Relaxed structures: Fm-3m LaN(100) on R-3m RbLaO2(10-14)

2 cells of LaN(100) on 1 of RbLaO2(10-14), with [011] along [1-210]; the film is strained by +4.0% and −0.5% in the plane and −0.9% along its normal. The learned potential PET-MAD placed the film on the substrate, for up to three pairs of terminations. DFT then relaxed up to 6 Å on each side of the interface, with the rest of the substrate held and the rest of the film rigid, and the same atoms of each slab alone.

The interface (25 La, 18 N, 14 O and 7 Rb atoms), relaxed in r2SCAN+rVV10:
64
Lattice="3.7224 0 0 0 7.7844 0 0 0 53.76" pbc="T T F"
Rb 0.004 4.903 7.091
O 1.86 7.276 7.293
La 3.721 0.943 7.409
O 1.861 2.611 7.591
O 0.003 1.218 9.733
La 1.858 2.841 9.96
Rb 1.865 6.656 10.027
O 0 4.396 10.238
O 1.861 2.97 12.45
Rb 0 0.664 12.688
La 0 4.557 12.688
O 1.861 6.144 12.926
O 0 4.75 15.138
Rb 1.861 2.445 15.376
La 1.861 6.337 15.376
O 0 0.139 15.614
O 1.861 6.53 17.826
La 0 0.332 18.064
Rb 0 4.224 18.064
O 1.861 1.919 18.302
O 3.722 0.524 20.485
Rb 1.861 5.974 20.727
La 1.862 2.109 20.757
O 0 3.66 20.973
O 1.862 2.278 23.308
Rb 0.004 7.75 23.266
La 0.001 3.924 23.467
O 1.862 5.465 23.625
La 1.866 1.948 26.034
N 0 3.591 26.008
La 1.859 5.95 26.063
N 3.715 7.576 26.215
N 1.857 1.857 28.594
La 0.003 3.915 28.612
N 1.854 5.681 28.623
La 0.006 0.042 28.652
La 1.862 1.919 31.25
N 0.001 3.865 31.25
La 1.862 5.812 31.25
N 0.001 7.758 31.25
N 1.862 1.919 33.872
La 0.001 3.865 33.872
N 1.862 5.812 33.872
La 0.001 7.758 33.872
La 1.862 1.919 36.494
N 0.001 3.865 36.494
La 1.862 5.812 36.494
N 0.001 7.758 36.494
N 1.862 1.919 39.116
La 0.001 3.865 39.116
N 1.862 5.812 39.116
La 0.001 7.758 39.116
La 1.862 1.919 41.738
N 0.001 3.865 41.738
La 1.862 5.812 41.738
N 0.001 7.758 41.738
La 0.014 3.888 44.295
La 0.014 7.78 44.295
N 1.856 1.928 44.357
N 1.856 5.82 44.357
N 3.693 3.627 46.706
N 3.693 7.519 46.706
La 1.874 1.999 46.797
La 1.874 5.892 46.797

The strained slab of Fm-3m LaN(100) alone (18 La and 18 N atoms), relaxed in r2SCAN+rVV10:
36
Lattice="3.7224 0 0 0 7.7844 0 0 0 34.56" pbc="T T F"
La 1.866 1.997 6.881
La 1.864 5.889 6.881
N 0.002 3.584 7.023
N 0 7.476 7.023
N 1.863 1.92 9.336
N 1.862 5.812 9.336
La 0.005 3.874 9.408
La 0.005 7.766 9.408
La 1.865 1.9 12.038
N 0.004 3.846 12.038
La 1.865 5.792 12.038
N 0.004 7.738 12.038
N 1.865 1.9 14.66
La 0.004 3.846 14.66
N 1.865 5.792 14.66
La 0.004 7.738 14.66
La 1.865 1.9 17.282
N 0.004 3.846 17.282
La 1.865 5.792 17.282
N 0.004 7.738 17.282
N 1.865 1.9 19.904
La 0.004 3.846 19.904
N 1.865 5.792 19.904
La 0.004 7.738 19.904
La 1.865 1.9 22.526
N 0.004 3.846 22.526
La 1.865 5.792 22.526
N 0.004 7.738 22.526
N 1.86 1.908 25.145
La 0.017 3.868 25.083
N 1.86 5.8 25.145
La 0.017 7.76 25.083
N 3.697 3.607 27.494
N 3.697 7.499 27.494
La 1.877 1.98 27.585
La 1.877 5.872 27.585
